Relaxed structures: P63/mmc Mg(0001) on P4/mmm BaNb4O6(100)

15 cells of Mg(0001) on 4 of BaNb4O6(100), with [25-70] along [021]; the film is strained by +4.3% and +2.4% in the plane and −1.5% along its normal. The learned potential PET-MAD placed the film on the substrate, for up to three pairs of terminations. DFT then relaxed up to 6 Å on each side of the interface, with the rest of the substrate held and the rest of the film rigid, and the same atoms of each slab alone.

The interface (Ba12Mg75Nb48O72), relaxed in r2SCAN+rVV10:
207
Lattice="8.3617 8.1947 0 -8.3617 8.1947 0 0 0 36" pbc="T T F"
O -0.006 4.096 6.5
O 4.175 4.096 6.5
O -0.006 12.291 6.5
O 4.174 12.291 6.5
Nb -2.092 4.103 6.636
Nb 2.089 4.103 6.636
O -6.278 6.192 6.575
O -2.097 6.192 6.575
O 2.084 6.192 6.575
O 6.265 6.192 6.575
O -6.271 10.201 6.581
O -2.09 10.201 6.581
O 2.09 10.201 6.581
O 6.271 10.201 6.581
Nb -2.092 12.298 6.636
Nb 2.089 12.298 6.636
Ba -4.183 8.192 6.678
Ba -0.002 8.192 6.678
Ba 4.179 8.192 6.678
Ba 8.36 8.192 6.678
O -6.272 8.194 8.548
O -2.091 8.194 8.548
O 2.09 8.194 8.548
O 6.271 8.194 8.548
Nb -2.09 2.102 8.589
Nb 2.091 2.102 8.589
Nb -0.005 4.097 8.555
Nb 4.176 4.097 8.555
Nb -2.093 6.092 8.593
Nb 2.088 6.092 8.593
Nb -2.09 10.297 8.589
Nb 2.091 10.297 8.589
Nb -0.004 12.292 8.555
Nb 4.176 12.292 8.555
Nb -2.093 14.287 8.593
Nb 2.088 14.287 8.593
O -0.001 1.991 8.666
O -4.184 6.208 8.665
O -0.003 6.208 8.665
O 4.177 6.208 8.665
O -4.182 10.185 8.666
O -0.001 10.185 8.666
O 4.18 10.185 8.666
O -0.004 14.402 8.665
O -4.184 4.101 10.727
O -0.003 4.101 10.727
O 4.178 4.101 10.727
O -6.276 6.206 10.736
O -2.095 6.206 10.736
O 2.086 6.206 10.736
O 6.266 6.206 10.736
Ba -4.182 8.194 10.746
Ba -0.001 8.194 10.746
Ba 4.179 8.194 10.746
Ba 8.36 8.194 10.746
O -6.273 10.183 10.735
O -2.092 10.183 10.735
O 2.089 10.183 10.735
O 6.269 10.183 10.735
O -0.003 12.296 10.727
Nb -2.09 4.097 10.768
Nb 2.091 4.097 10.768
Nb -2.09 12.292 10.768
Nb 2.091 12.292 10.768
O -0.002 1.997 12.842
Nb -2.092 2.082 12.81
Nb 2.088 2.082 12.81
Nb -4.18 4.098 12.804
Nb -0.002 4.106 12.804
Nb 4.176 4.098 12.804
Nb -2.096 6.122 12.812
Nb 2.092 6.121 12.811
O -4.186 6.206 12.839
O -0.002 6.212 12.839
O 4.182 6.206 12.838
O -6.277 8.195 12.785
O -2.097 8.194 12.778
O 2.095 8.194 12.778
O 6.273 8.195 12.785
O -4.185 10.184 12.839
O -0.002 10.176 12.839
O 4.181 10.184 12.839
Nb -2.095 10.265 12.808
Nb 2.091 10.266 12.808
Nb -0.003 12.285 12.8
Nb -2.092 14.309 12.805
Nb 2.087 14.309 12.806
O -0.003 14.394 12.846
O -0.001 4.126 14.926
O -6.269 6.193 14.882
O -2.104 6.219 14.89
O 2.1 6.218 14.89
O 6.261 6.195 14.881
O -6.28 10.194 14.891
O -2.105 10.168 14.893
O 2.102 10.169 14.894
O 6.275 10.194 14.89
O -4.181 12.284 14.94
O -0.002 12.256 14.927
O 4.178 12.286 14.939
Ba -0.002 0.023 14.952
Nb -2.097 4.109 14.973
Nb 2.095 4.107 14.974
Ba -4.206 8.203 14.973
Ba -0.001 8.196 14.978
Ba 4.201 8.206 14.972
Nb -2.094 12.268 14.968
Nb 2.09 12.267 14.97
Nb -2.043 14.268 16.948
O -0.004 2.049 17.03
Nb -2.061 2.136 17.003
Nb 2.055 2.131 17.006
Nb 0.004 4.162 16.991
Nb -2.126 6.106 16.997
Nb 2.128 6.109 16.997
O -4.228 6.232 17.024
O 4.225 6.233 17.014
O -0.003 6.265 17.033
O -6.418 8.195 17.001
O -2.14 8.19 17.023
O 2.137 8.192 17.03
O 6.409 8.197 16.997
O -4.211 10.15 17.049
O -0.004 10.124 17.005
O 4.21 10.155 17.049
Nb -2.115 10.279 17.012
Nb 2.112 10.284 17.018
Nb -4.163 12.287 17.016
Nb -0.004 12.256 16.99
Nb 4.161 12.292 17.015
O -0.004 14.347 17.035
Nb 2.039 14.263 16.951
Mg -6.774 8.122 19.035
Mg 6.734 8.148 19.037
Mg -2.139 8.154 19.125
Mg 2.149 8.156 19.126
Mg 0.01 6.223 19.25
Mg 4.415 6.294 19.242
Mg 0.007 10.069 19.196
Mg -2.201 4.263 19.311
Mg 2.21 4.263 19.303
Mg -4.417 6.306 19.251
Mg -4.365 10.07 19.262
Mg 4.344 10.097 19.257
Mg -2.008 12.224 19.312
Mg 1.99 12.243 19.306
Mg 0.007 2.38 19.366
Mg -0.024 14.498 21.55
Mg -2.624 6.32 21.846
Mg 2.613 6.305 21.839
Mg -5.393 7.962 21.827
Mg 5.37 7.966 21.823
Mg -0.005 8.083 21.763
Mg 2.664 9.741 21.849
Mg -0.016 4.481 21.871
Mg -2.696 9.727 21.853
Mg -0.023 11.449 21.945
Mg -0.045 1.143 21.975
Mg -2.769 2.94 21.994
Mg 2.731 2.951 21.992
Mg -2.945 12.966 22.029
Mg 2.919 12.956 22.033
Mg 0.89 3.05 24.484
Mg -1.897 4.689 24.484
Mg 3.678 4.689 24.484
Mg -4.684 6.328 24.484
Mg 0.89 6.328 24.484
Mg -7.471 7.967 24.484
Mg -1.897 7.967 24.484
Mg 3.678 7.967 24.484
Mg -4.684 9.606 24.484
Mg 0.891 9.606 24.484
Mg 6.465 9.606 24.484
Mg -1.897 11.245 24.484
Mg 3.678 11.245 24.484
Mg 0.89 12.884 24.484
Mg -1.897 14.523 24.484
Mg -0.022 1.407 27.058
Mg -2.809 3.046 27.058
Mg 2.765 3.046 27.058
Mg -0.022 4.685 27.058
Mg -2.809 6.324 27.058
Mg 2.765 6.324 27.058
Mg -5.597 7.963 27.058
Mg -0.022 7.963 27.058
Mg 5.553 7.963 27.058
Mg -2.809 9.601 27.058
Mg 2.765 9.601 27.058
Mg -0.022 11.24 27.058
Mg -2.809 12.879 27.058
Mg 2.765 12.879 27.058
Mg -0.022 14.518 27.058
Mg 0.892 3.049 29.633
Mg -1.896 4.688 29.633
Mg 3.679 4.688 29.633
Mg -4.683 6.327 29.633
Mg 0.892 6.327 29.633
Mg -7.47 7.966 29.633
Mg -1.896 7.966 29.633
Mg 3.679 7.966 29.633
Mg -4.683 9.605 29.633
Mg 0.892 9.605 29.633
Mg 6.466 9.605 29.633
Mg -1.895 11.244 29.633
Mg 3.679 11.244 29.633
Mg 0.892 12.883 29.633
Mg -1.896 14.521 29.633

The strained slab of P63/mmc Mg(0001) alone (Mg75), relaxed in r2SCAN+rVV10:
75
Lattice="8.3617 8.1947 0 -8.3617 8.1947 0 0 0 24" pbc="T T F"
Mg 0.88 2.993 6.809
Mg -1.907 4.633 6.808
Mg 3.669 4.633 6.808
Mg -4.694 6.271 6.809
Mg 0.881 6.271 6.808
Mg -7.481 7.911 6.809
Mg -1.906 7.91 6.809
Mg 3.668 7.91 6.809
Mg -4.693 9.549 6.809
Mg 0.882 9.549 6.808
Mg 6.455 9.549 6.809
Mg -1.906 11.187 6.809
Mg 3.668 11.189 6.808
Mg 0.881 12.827 6.808
Mg -1.906 14.466 6.808
Mg -0.022 1.356 9.408
Mg -2.809 2.995 9.407
Mg 2.765 2.996 9.408
Mg -0.023 4.635 9.407
Mg -2.81 6.273 9.408
Mg 2.765 6.272 9.408
Mg -5.597 7.912 9.408
Mg -0.022 7.912 9.407
Mg 5.553 7.91 9.407
Mg 2.766 9.55 9.407
Mg -2.81 9.551 9.408
Mg -0.022 11.188 9.407
Mg -2.809 12.828 9.407
Mg 2.765 12.828 9.408
Mg -0.022 14.466 9.407
Mg 0.881 2.994 11.983
Mg -1.907 4.633 11.983
Mg 3.668 4.633 11.983
Mg -4.694 6.272 11.983
Mg 0.881 6.272 11.983
Mg -7.481 7.911 11.983
Mg -1.907 7.911 11.983
Mg 3.668 7.911 11.983
Mg -4.694 9.55 11.983
Mg 0.881 9.55 11.983
Mg 6.455 9.55 11.983
Mg -1.907 11.189 11.983
Mg 3.668 11.189 11.983
Mg 0.881 12.828 11.983
Mg -1.906 14.467 11.983
Mg -0.032 1.351 14.557
Mg -2.819 2.99 14.557
Mg 2.755 2.99 14.557
Mg -0.032 4.628 14.557
Mg -2.819 6.267 14.557
Mg 2.755 6.267 14.557
Mg -5.606 7.906 14.557
Mg -0.032 7.906 14.557
Mg 5.543 7.906 14.557
Mg -2.819 9.545 14.557
Mg 2.755 9.545 14.557
Mg -0.032 11.184 14.557
Mg -2.819 12.823 14.557
Mg 2.755 12.823 14.557
Mg -0.032 14.462 14.557
Mg 0.882 2.993 17.132
Mg -1.905 4.632 17.132
Mg 3.669 4.632 17.132
Mg -4.692 6.271 17.132
Mg 0.882 6.271 17.132
Mg -7.48 7.91 17.132
Mg -1.905 7.91 17.132
Mg 3.669 7.909 17.132
Mg -4.692 9.549 17.132
Mg 0.882 9.549 17.132
Mg 6.457 9.549 17.132
Mg -1.905 11.187 17.132
Mg 3.669 11.187 17.132
Mg 0.882 12.826 17.132
Mg -1.905 14.465 17.132

The interface (Ba12Mg75Nb48O72), relaxed in r2SCAN+rVV10:
207
Lattice="8.3617 8.1947 0 -8.3617 8.1947 0 0 0 38.4" pbc="T T F"
O 0 2.093 7.285
O -4.184 6.106 7.252
O -0.003 6.106 7.252
O 4.178 6.106 7.252
O -4.181 10.288 7.285
O 0 10.288 7.285
O 4.181 10.288 7.285
O -0.003 14.301 7.252
Nb -2.091 2.087 7.705
Nb 2.09 2.087 7.705
Nb -4.184 4.104 7.692
Nb -0.003 4.104 7.692
Nb 4.178 4.104 7.692
Nb -2.099 6.11 7.697
Nb 2.082 6.11 7.697
Nb -2.09 10.282 7.705
Nb 2.09 10.282 7.705
Nb -0.003 12.299 7.692
Nb -2.099 14.304 7.697
Nb 2.082 14.304 7.697
O -6.277 8.202 7.816
O -2.097 8.202 7.816
O 2.084 8.202 7.816
O 6.265 8.202 7.816
Nb -2.089 4.103 9.621
Nb 2.092 4.103 9.621
Nb -2.089 12.297 9.621
Nb 2.092 12.297 9.621
O 0 4.094 9.726
O -6.276 6.205 9.698
O -2.095 6.205 9.698
O 2.086 6.205 9.698
O 6.267 6.205 9.698
Ba -4.185 8.196 9.708
Ba -0.004 8.196 9.708
Ba 4.177 8.196 9.708
Ba 8.358 8.196 9.708
O -6.271 10.19 9.704
O -2.091 10.19 9.704
O 2.09 10.19 9.704
O 6.271 10.19 9.704
O -4.181 12.289 9.726
O 0 12.289 9.726
O 4.181 12.289 9.726
O 0.001 1.984 11.803
Nb -2.089 2.074 11.838
Nb 2.092 2.074 11.838
Nb -0.003 4.097 11.839
Nb 4.177 4.097 11.839
Nb -2.09 6.121 11.84
Nb 2.091 6.121 11.84
O -4.181 6.215 11.805
O 0 6.215 11.805
O 4.181 6.215 11.805
O -6.269 8.196 11.836
O -2.088 8.196 11.836
O 2.092 8.196 11.836
O 6.273 8.196 11.836
O -4.18 10.179 11.803
O 0.001 10.179 11.803
O 4.182 10.179 11.803
Nb -2.089 10.269 11.838
Nb 2.092 10.269 11.838
Nb -0.003 12.292 11.839
Nb 4.177 12.292 11.839
Nb -2.09 14.316 11.84
Nb 2.091 14.316 11.84
O 0 14.409 11.805
Ba 0.002 0.001 13.908
O -4.181 4.098 13.896
Nb -2.082 4.115 13.87
O 0 4.121 13.925
Nb 2.082 4.115 13.868
O 4.181 4.098 13.896
O -6.273 6.196 13.869
O -2.084 6.213 13.911
O 2.084 6.213 13.911
O 6.274 6.196 13.87
Ba -4.173 8.196 13.906
Ba 0 8.196 13.927
Ba 4.177 8.196 13.906
O -6.273 10.194 13.869
O -2.083 10.177 13.911
O 2.085 10.177 13.911
O 6.274 10.194 13.87
Nb -2.081 12.274 13.869
O 0 12.269 13.926
Nb 2.082 12.274 13.869
O 0.002 2.022 15.928
O -4.181 6.2 15.924
O 4.184 6.201 15.923
O -4.181 10.19 15.924
O 4.184 10.189 15.924
O 0.002 14.368 15.927
Nb -2.074 2.119 16.008
Nb 2.078 2.119 16.008
Nb -4.178 4.097 16.037
O 0.001 6.22 16.004
O -6.299 8.195 15.955
O 6.303 8.195 15.953
O 0.001 10.171 16.004
Nb -4.178 12.293 16.038
Nb -2.074 14.271 16.007
Nb 2.078 14.272 16.008
Nb -0.001 4.124 16.108
Nb -2.103 6.095 16.081
Nb 2.106 6.096 16.08
O -2.105 8.195 16.06
O 2.107 8.195 16.06
Nb -2.103 10.295 16.081
Nb 2.106 10.294 16.08
Nb 0.002 12.266 16.108
Ba -4.301 8.196 17.831
Ba 4.312 8.195 17.828
Ba -8.359 8.195 17.917
Ba 0.001 8.195 17.89
Nb -2.127 4.07 18.047
Nb 2.13 4.074 18.043
O -6.267 6.216 17.968
O 6.276 6.218 17.968
O -6.268 10.175 17.967
O 6.276 10.172 17.968
Nb -2.127 12.321 18.047
Nb 2.129 12.317 18.044
O -4.18 4.096 18.08
O 4.182 4.1 18.081
O -2.186 6.234 18.133
O 2.188 6.236 18.134
O -2.186 10.158 18.133
O 2.188 10.155 18.135
O 0.002 4.137 18.204
O 0.002 12.255 18.203
Mg -2.451 6.355 20.229
Mg 2.478 6.374 20.219
Mg -2.452 10.041 20.23
Mg 2.479 10.023 20.221
Mg 0.008 4.46 20.333
Mg 0.008 11.94 20.334
Mg 2.845 3.13 20.97
Mg -2.813 3.189 21.003
Mg -2.811 13.215 21.001
Mg 2.843 13.275 20.966
Mg -5.457 8.203 21.221
Mg 5.387 8.203 21.247
Mg 0.022 1.521 21.273
Mg -0.005 8.198 21.259
Mg 0.022 14.883 21.274
Mg 1.947 4.923 23.435
Mg 1.948 11.484 23.434
Mg -3.622 4.988 23.496
Mg -0.808 6.485 23.549
Mg -3.453 8.204 23.492
Mg 2.061 8.203 23.47
Mg -0.807 9.921 23.546
Mg -3.621 11.419 23.497
Mg -0.839 3.313 23.555
Mg 4.715 6.487 23.624
Mg 4.715 9.919 23.625
Mg -0.839 13.093 23.556
Mg -6.398 6.569 23.65
Mg 7.458 8.204 23.715
Mg -6.398 9.838 23.651
Mg 0.078 1.648 26.141
Mg -2.709 3.287 26.141
Mg 2.865 3.287 26.141
Mg 0.078 4.926 26.141
Mg -2.71 6.565 26.141
Mg 2.865 6.564 26.141
Mg -5.497 8.204 26.141
Mg 0.078 8.204 26.141
Mg 5.652 8.204 26.141
Mg -2.709 9.842 26.141
Mg 2.865 9.842 26.141
Mg 0.078 11.481 26.141
Mg -2.709 13.12 26.141
Mg 2.865 13.12 26.141
Mg 0.078 14.759 26.141
Mg -0.835 3.282 28.714
Mg -3.622 4.921 28.714
Mg 1.952 4.921 28.714
Mg -6.409 6.56 28.714
Mg -0.835 6.56 28.714
Mg 4.74 6.56 28.714
Mg -3.622 8.199 28.714
Mg 1.952 8.199 28.714
Mg 7.527 8.199 28.714
Mg -6.409 9.838 28.714
Mg -0.835 9.838 28.714
Mg 4.74 9.838 28.714
Mg -3.622 11.477 28.714
Mg 1.953 11.477 28.714
Mg -0.835 13.116 28.714
Mg 0.079 1.646 31.29
Mg -2.708 3.285 31.29
Mg 2.866 3.285 31.29
Mg 0.079 4.924 31.29
Mg -2.708 6.563 31.29
Mg 2.866 6.563 31.29
Mg -5.495 8.202 31.29
Mg 0.079 8.202 31.29
Mg 5.654 8.202 31.29
Mg -2.708 9.841 31.29
Mg 2.866 9.841 31.29
Mg 0.079 11.48 31.29
Mg -2.708 13.119 31.29
Mg 2.866 13.119 31.29
Mg 0.079 14.758 31.29
